Relaxed structures: P63/mmc MgMoN2(0001) on I41/amd TiO2(101)

8 cells of MgMoN2(0001) on 3 of TiO2(101), with [5-1-40] along [1-3-1]; the film is strained by +1.7% and −2.3% in the plane and +0.3% along its normal. The learned potential PET-MAD placed the film on the substrate, for up to three pairs of terminations. DFT then relaxed up to 6 Å on each side of the interface, with the rest of the substrate held and the rest of the film rigid, and the same atoms of each slab alone.

The interface (40 Mg, 40 Mo, 80 N, 72 O and 36 Ti atoms), relaxed in r2SCAN+rVV10:
268
Lattice="-5.678 -5.1208 0 5.678 -5.1208 0 0 0 60.48" pbc="T T F"
O -0.004 -9.292 6.617
O -1.897 -4.171 6.617
O 1.888 -4.171 6.617
O -1.895 -7.179 7.25
O 1.89 -7.179 7.25
O -0.002 -2.058 7.25
Ti -0.004 -7.681 7.471
Ti -1.896 -2.56 7.471
Ti 1.889 -2.56 7.471
O -3.788 -5.726 8.021
O -0.003 -5.726 8.021
O 3.782 -5.726 8.021
Ti -1.901 -5.349 8.039
Ti 1.884 -5.349 8.039
Ti -0.009 -0.228 8.039
O -0.002 -8.616 8.98
O -1.895 -3.495 8.98
O 1.891 -3.495 8.98
O -1.894 -5.74 10.078
O 1.891 -5.74 10.078
O -0.001 -0.619 10.078
Ti 0.004 -9.104 10.875
Ti -1.888 -3.983 10.875
Ti 1.897 -3.983 10.875
O -3.785 -3.581 11.001
O 0 -3.581 11.001
O 3.785 -3.581 11.001
O 0 -7.223 11.557
O -1.893 -2.102 11.557
O 1.893 -2.102 11.557
Ti -1.893 -6.856 11.703
Ti 1.893 -6.856 11.703
Ti 0 -1.735 11.703
O 0 -10.133 12.436
O -1.893 -5.012 12.436
O 1.893 -5.012 12.436
O -1.893 -7.189 13.607
O 1.893 -7.189 13.607
O 0 -2.068 13.607
Ti -1.893 -5.345 14.341
Ti 1.893 -5.345 14.341
Ti 0 -0.224 14.341
O -3.785 -4.978 14.487
O 0 -4.978 14.487
O 3.785 -4.978 14.487
O 0 -8.622 15.074
O -1.893 -3.501 15.074
O 1.893 -3.501 15.074
Ti -1.893 -8.255 15.22
Ti 1.893 -8.255 15.22
Ti 0 -3.134 15.22
O -1.893 -6.411 15.953
O 1.893 -6.411 15.953
O 0 -1.291 15.953
O -3.785 -3.467 17.124
O 0 -3.467 17.124
O 3.785 -3.467 17.124
Ti -1.893 -6.744 17.858
Ti 1.893 -6.744 17.858
Ti 0 -1.623 17.858
O -3.785 -6.377 18.004
O 0 -6.377 18.004
O 3.785 -6.377 18.004
O 0 -10.021 18.591
O -1.893 -4.9 18.591
O 1.893 -4.9 18.591
Ti -3.785 -4.533 18.737
Ti 0 -4.533 18.737
Ti 3.785 -4.533 18.737
O -1.893 -7.81 19.471
O 1.893 -7.81 19.471
O 0 -2.69 19.471
O -3.785 -4.866 20.642
O 0 -4.866 20.642
O 3.785 -4.866 20.642
Ti -1.893 -8.143 21.375
Ti 1.893 -8.143 21.375
Ti 0 -3.022 21.375
O -0.004 -7.809 21.542
O -1.887 -2.689 21.542
O 1.894 -2.673 21.538
O -1.887 -6.308 22.116
O 1.894 -6.308 22.069
O -0.003 -1.187 22.116
Ti -3.784 -5.942 22.183
Ti 0 -5.946 22.164
Ti 3.788 -5.946 22.163
O -3.781 -4.135 23.036
O 0.034 -4.134 23.048
O 3.757 -4.135 23.048
O 0.055 -6.405 24.097
O 3.738 -6.405 24.097
O -3.78 -6.415 24.163
Ti -3.779 -4.592 24.883
Ti 0.053 -4.494 24.899
Ti 3.747 -4.498 24.9
O -0.012 -9.375 25.166
O -1.868 -4.261 25.172
O 1.902 -4.173 25.269
Ti -0.004 -7.423 25.562
Ti -1.876 -2.306 25.56
O -1.859 -7.796 25.812
O -0.018 -2.679 25.811
Ti 1.899 -2.189 25.761
O 1.9 -8.007 26.03
O 0.202 -5.817 26.513
O 3.612 -5.818 26.514
O -3.785 -5.659 26.566
Mg 1.912 -5.603 27.83
Mg -3.768 -3.978 27.811
Mg -1.038 -5.654 28.001
Mg 4.866 -5.657 27.995
N 1.914 -7.311 29.139
N 0.488 -4.777 29.145
N 3.34 -4.777 29.145
N -5.165 -4.709 29.148
N -2.366 -4.708 29.147
N -0.929 -7.296 29.186
N -0.921 -2.175 29.186
N 1.914 -2.191 29.232
Mo -0.928 -8.986 30.377
Mo -2.371 -6.462 30.401
Mo 0.487 -6.468 30.414
Mo 3.342 -6.468 30.413
Mo -3.764 -3.875 30.436
Mo -0.922 -3.865 30.376
Mo 1.914 -3.89 30.365
Mo 0.521 -1.341 30.4
N -0.933 -7.306 31.691
N 1.914 -7.301 31.701
N -5.19 -4.732 31.687
N -2.337 -4.732 31.686
N 0.494 -4.736 31.672
N 3.334 -4.736 31.672
N -0.917 -2.185 31.691
N 1.914 -2.193 31.708
Mg 0.491 -8.161 33.017
Mg -3.764 -5.599 33.012
Mg -0.926 -5.596 33.003
Mg 1.914 -5.593 33.004
Mg 4.754 -5.596 33.003
Mg -2.34 -3.04 33.017
Mg 0.496 -3.044 33.009
Mg 3.333 -3.044 33.009
N -0.924 -9.014 34.366
N -2.344 -6.454 34.366
N 0.495 -6.454 34.366
N 3.334 -6.454 34.366
N -3.763 -3.893 34.366
N -0.924 -3.893 34.366
N 1.915 -3.893 34.366
N 0.495 -1.333 34.366
Mo -0.927 -7.304 35.662
Mo 1.912 -7.303 35.662
Mo -5.186 -4.743 35.662
Mo -2.347 -4.743 35.662
Mo 0.493 -4.743 35.662
Mo 3.332 -4.743 35.662
Mo -0.927 -2.183 35.662
Mo 1.912 -2.183 35.662
N -0.924 -9.017 36.957
N -2.344 -6.457 36.957
N 0.495 -6.457 36.957
N 3.334 -6.457 36.957
N -3.763 -3.897 36.957
N -0.924 -3.897 36.957
N 1.915 -3.897 36.957
N 0.495 -1.336 36.957
Mg 0.496 -8.159 38.294
Mg -3.763 -5.599 38.294
Mg -0.924 -5.599 38.294
Mg 1.915 -5.599 38.294
Mg 4.754 -5.599 38.294
Mg -2.343 -3.038 38.294
Mg 0.496 -3.039 38.294
Mg 3.335 -3.039 38.294
N -0.923 -7.301 39.634
N 1.916 -7.301 39.634
N -5.181 -4.74 39.634
N -2.342 -4.74 39.634
N 0.497 -4.741 39.634
N 3.336 -4.741 39.634
N -0.923 -2.18 39.634
N 1.916 -2.18 39.634
Mo -0.92 -9.011 40.929
Mo -2.34 -6.451 40.929
Mo 0.499 -6.451 40.929
Mo 3.338 -6.451 40.929
Mo -3.759 -3.89 40.929
Mo -0.92 -3.89 40.929
Mo 1.919 -3.89 40.929
Mo 0.499 -1.33 40.929
N -0.923 -7.298 42.224
N 1.916 -7.298 42.224
N -5.181 -4.737 42.224
N -2.342 -4.737 42.224
N 0.497 -4.737 42.224
N 3.336 -4.737 42.224
N -0.923 -2.177 42.224
N 1.916 -2.177 42.224
Mg 0.496 -8.156 43.564
Mg -3.762 -5.595 43.564
Mg -0.923 -5.595 43.564
Mg 1.916 -5.595 43.564
Mg 4.755 -5.595 43.564
Mg -2.343 -3.035 43.564
Mg 0.496 -3.035 43.564
Mg 3.335 -3.035 43.564
N -0.924 -9.014 44.901
N -2.344 -6.454 44.901
N 0.495 -6.454 44.901
N 3.334 -6.454 44.901
N -3.763 -3.893 44.901
N -0.924 -3.893 44.901
N 1.915 -3.893 44.901
N 0.495 -1.333 44.901
Mo -0.927 -7.304 46.197
Mo 1.912 -7.303 46.197
Mo -5.186 -4.743 46.197
Mo -2.347 -4.743 46.197
Mo 0.493 -4.743 46.197
Mo 3.332 -4.743 46.197
Mo -0.927 -2.183 46.197
Mo 1.912 -2.183 46.197
N -0.924 -9.017 47.492
N -2.344 -6.457 47.492
N 0.495 -6.457 47.492
N 3.334 -6.457 47.492
N -3.763 -3.897 47.492
N -0.924 -3.897 47.492
N 1.915 -3.897 47.492
N 0.495 -1.336 47.492
Mg 0.497 -8.153 48.839
Mg -3.762 -5.604 48.834
Mg -0.923 -5.604 48.834
Mg 1.916 -5.604 48.834
Mg 4.755 -5.604 48.834
Mg -2.342 -3.033 48.839
Mg 0.497 -3.033 48.839
Mg 3.336 -3.033 48.839
N -5.18 -4.756 50.134
N -2.341 -4.756 50.134
N 0.498 -4.756 50.134
N 3.337 -4.756 50.134
N -0.921 -7.284 50.179
N 1.918 -7.284 50.179
N -0.921 -2.163 50.179
N 1.918 -2.163 50.179
Mo -0.919 -9.025 51.411
Mo -3.758 -3.904 51.411
Mo -0.919 -3.904 51.411
Mo 1.92 -3.904 51.411
Mo -2.34 -6.434 51.491
Mo 0.499 -6.434 51.491
Mo 3.338 -6.434 51.491
Mo 0.499 -1.313 51.491
N -0.921 -7.32 52.727
N 1.918 -7.32 52.727
N -5.18 -4.727 52.656
N -2.341 -4.727 52.656
N 0.498 -4.727 52.656
N 3.337 -4.727 52.656
N -0.921 -2.199 52.727
N 1.918 -2.199 52.727
Mg 0.5 -8.217 53.903
Mg -2.339 -3.096 53.903
Mg 0.5 -3.096 53.903
Mg 3.339 -3.096 53.903

The strained slab of P63/mmc MgMoN2(0001) alone (40 Mg, 40 Mo and 80 N atoms), relaxed in r2SCAN+rVV10:
160
Lattice="-5.678 -5.1208 0 5.678 -5.1208 0 0 0 40.32" pbc="T T F"
Mg -3.756 -3.784 7.164
Mg -1.055 -5.709 7.318
Mg 4.899 -5.709 7.318
Mg 1.922 -5.635 7.293
N 0.471 -4.813 8.422
N 3.373 -4.813 8.422
N -0.913 -7.314 8.508
N 1.922 -7.319 8.504
N -5.136 -4.742 8.456
N -2.376 -4.742 8.456
N -0.92 -2.193 8.508
N 1.922 -2.196 8.549
Mo -0.914 -9.011 9.682
Mo -2.362 -6.487 9.728
Mo 0.492 -6.49 9.745
Mo 3.353 -6.49 9.745
Mo -0.92 -3.89 9.682
Mo 1.922 -3.899 9.666
Mo 0.529 -1.366 9.728
Mo -3.756 -3.907 9.767
N -0.926 -7.335 11.018
N 1.922 -7.328 11.044
N -5.184 -4.758 11.011
N -2.327 -4.758 11.011
N 0.502 -4.754 10.979
N 3.342 -4.754 10.979
N -0.908 -2.214 11.018
N 1.922 -2.222 11.028
Mg -0.917 -5.619 12.344
Mg 1.922 -5.616 12.342
Mg 4.761 -5.619 12.344
Mg 0.503 -3.069 12.348
Mg 3.341 -3.069 12.348
Mg 0.498 -8.184 12.361
Mg -3.756 -5.623 12.356
Mg -2.332 -3.063 12.361
N -0.917 -9.04 13.689
N -2.336 -6.48 13.689
N 0.503 -6.48 13.689
N 3.342 -6.48 13.689
N -3.756 -3.919 13.689
N -0.917 -3.919 13.689
N 1.922 -3.919 13.689
N 0.503 -1.359 13.689
Mo -0.919 -7.329 14.985
Mo 1.92 -7.329 14.985
Mo -5.178 -4.769 14.985
Mo -2.339 -4.769 14.985
Mo 0.5 -4.769 14.985
Mo 3.339 -4.769 14.985
Mo -0.919 -2.209 14.985
Mo 1.92 -2.209 14.985
N -0.917 -9.043 16.28
N -2.336 -6.483 16.28
N 0.503 -6.483 16.28
N 3.342 -6.483 16.28
N -3.756 -3.922 16.28
N -0.917 -3.922 16.28
N 1.922 -3.923 16.28
N 0.503 -1.362 16.28
Mg 0.503 -8.185 17.617
Mg -3.755 -5.625 17.617
Mg -0.916 -5.625 17.617
Mg 1.923 -5.625 17.617
Mg 4.762 -5.625 17.617
Mg -2.336 -3.064 17.617
Mg 0.503 -3.064 17.617
Mg 3.342 -3.064 17.617
N -0.915 -7.327 18.957
N 1.924 -7.327 18.957
N -5.173 -4.766 18.957
N -2.334 -4.766 18.957
N 0.504 -4.766 18.957
N 3.343 -4.766 18.957
N -0.915 -2.206 18.957
N 1.924 -2.206 18.957
Mo -0.913 -9.037 20.252
Mo -2.332 -6.476 20.252
Mo 0.507 -6.476 20.252
Mo 3.346 -6.477 20.252
Mo -3.752 -3.916 20.252
Mo -0.913 -3.916 20.252
Mo 1.926 -3.916 20.252
Mo 0.507 -1.356 20.252
N -0.915 -7.324 21.547
N 1.924 -7.324 21.547
N -5.174 -4.763 21.547
N -2.335 -4.763 21.547
N 0.504 -4.763 21.547
N 3.343 -4.763 21.547
N -0.915 -2.203 21.547
N 1.924 -2.203 21.547
Mg 0.504 -8.181 22.887
Mg -3.755 -5.621 22.887
Mg -0.916 -5.621 22.887
Mg 1.923 -5.621 22.887
Mg 4.762 -5.621 22.887
Mg -2.335 -3.061 22.887
Mg 0.504 -3.061 22.887
Mg 3.343 -3.061 22.887
N -0.917 -9.04 24.224
N -2.336 -6.48 24.224
N 0.503 -6.48 24.224
N 3.342 -6.48 24.224
N -3.756 -3.919 24.224
N -0.917 -3.919 24.224
N 1.922 -3.919 24.224
N 0.503 -1.359 24.224
Mo -0.919 -7.329 25.52
Mo 1.92 -7.329 25.52
Mo -5.178 -4.769 25.52
Mo -2.339 -4.769 25.52
Mo 0.5 -4.769 25.52
Mo 3.339 -4.769 25.52
Mo -0.919 -2.209 25.52
Mo 1.92 -2.209 25.52
N -0.917 -9.043 26.815
N -2.336 -6.483 26.815
N 0.503 -6.483 26.815
N 3.342 -6.483 26.815
N -3.756 -3.922 26.815
N -0.917 -3.922 26.815
N 1.922 -3.923 26.815
N 0.503 -1.362 26.815
Mg 0.505 -8.179 28.162
Mg -3.754 -5.63 28.157
Mg -0.915 -5.63 28.157
Mg 1.924 -5.63 28.157
Mg 4.763 -5.63 28.157
Mg -2.334 -3.058 28.162
Mg 0.505 -3.059 28.162
Mg 3.344 -3.059 28.162
N -0.913 -7.309 29.502
N 1.926 -7.309 29.502
N -5.173 -4.782 29.457
N -2.334 -4.782 29.457
N 0.505 -4.782 29.457
N 3.344 -4.782 29.457
N -0.913 -2.189 29.502
N 1.926 -2.189 29.502
Mo -0.912 -9.05 30.734
Mo -3.751 -3.93 30.734
Mo -0.912 -3.93 30.734
Mo 1.927 -3.93 30.734
Mo -2.332 -6.459 30.814
Mo 0.507 -6.459 30.814
Mo 3.346 -6.459 30.814
Mo 0.507 -1.339 30.814
N -5.173 -4.753 31.979
N -2.333 -4.753 31.979
N 0.505 -4.753 31.979
N 3.344 -4.753 31.979
N -0.914 -7.346 32.051
N 1.925 -7.346 32.051
N -0.914 -2.225 32.051
N 1.925 -2.225 32.051
Mg 0.507 -8.243 33.226
Mg -2.332 -3.122 33.226
Mg 0.507 -3.122 33.226
Mg 3.346 -3.122 33.226
